Relaxed structures: In0.1875Al0.375Ga0.4375As/In0.25Ga0.75As0.8125P0.1875 on GaAs(001)

Each layer is strained to the substrate's lattice, and an alloy is one quasirandom cell.

A superlattice of the two layers (Al7As43Ga29In12P5), relaxed in r2SCAN:
96
Lattice="7.9917 0 0 0 7.9917 0 0 0 34.8082" pbc="T T T"
In 7.953 0.013 0.718
In 7.971 3.987 0.734
Ga 4.01 4.018 0.841
Ga 4.025 7.972 0.791
As 2.077 0.01 2.238
As 2.059 3.993 2.292
As 5.926 4.013 2.331
As 5.905 7.975 2.305
Al 2.032 1.982 3.679
Ga 5.943 1.987 3.699
Ga 2.028 6.016 3.668
Ga 5.957 6.005 3.727
As 0 1.901 5.035
As 0.01 6.087 5.052
As 3.981 1.996 5.157
As 3.979 6 5.156
Al -0.001 0.003 6.562
Al 3.991 0.001 6.569
In 0.006 3.991 6.571
Ga 3.992 4 6.561
As 2.006 0.003 7.986
As 5.981 0.001 7.983
As 2.109 3.995 8.083
As 5.887 3.992 8.074
Al 2.045 1.977 9.439
Al 5.947 1.974 9.444
Al 2.041 6.017 9.433
Ga 5.943 6.013 9.44
As 0.004 1.998 10.742
As 0.003 5.995 10.748
As 3.993 1.974 10.925
As 3.989 6.017 10.927
Ga 4 3.995 12.328
In 0.017 0.002 12.383
Ga 3.995 0.001 12.372
In 0.009 3.995 12.379
As 2.119 0.004 13.91
As 5.891 0.01 13.871
As 2.129 3.992 13.879
As 5.878 3.987 13.862
Ga 5.925 5.996 15.246
Al 2.077 2.009 15.305
Ga 5.92 1.997 15.285
Ga 2.094 5.983 15.299
As 7.979 5.984 16.526
As 7.988 2.009 16.563
As 4.008 1.998 16.825
As 4.043 5.995 16.806
Ga 4.068 4.002 18.237
In 7.919 4.016 18.191
Ga 4.027 7.986 18.245
In 7.975 7.972 18.159
As 2.086 4.079 19.615
P 5.901 3.989 19.725
As 2.071 7.905 19.682
As 5.934 0.013 19.761
Ga 5.984 2.065 21.133
Ga 5.949 5.934 21.086
Ga 2.044 5.956 21.128
In 1.985 2.029 21.167
P 7.873 2.116 22.545
As 7.979 5.888 22.455
As 4.012 5.974 22.583
As 4.091 2.009 22.659
In 7.969 0.024 23.95
Ga 4.053 4.005 24.038
Ga 7.924 3.979 23.99
Ga 4.021 7.974 23.997
As 1.999 3.989 25.374
P 5.985 4.003 25.399
As 2.092 0.003 25.466
As 5.902 7.984 25.492
Ga 2.047 2.028 26.84
Ga 5.951 2.064 26.794
Ga 5.958 5.925 26.786
Ga 2.044 5.961 26.831
As 7.978 2.019 28.135
As 7.972 5.97 28.114
As 4.017 2.037 28.309
As 4.032 5.953 28.291
Ga 4.034 7.985 29.68
In 7.954 7.977 29.719
Ga 4.054 4.001 29.774
In 7.925 4.009 29.78
As 2.1 4.072 31.189
As 2.112 7.91 31.154
As 5.875 0.014 31.269
P 5.878 3.986 31.277
Ga 5.916 5.948 32.616
Ga 2.078 5.997 32.642
In 2.017 1.988 32.697
Ga 5.938 2.048 32.667
As 7.986 5.989 33.902
P 7.866 2.008 34.001
As 4.006 5.981 34.166
As 4.084 2.014 34.26
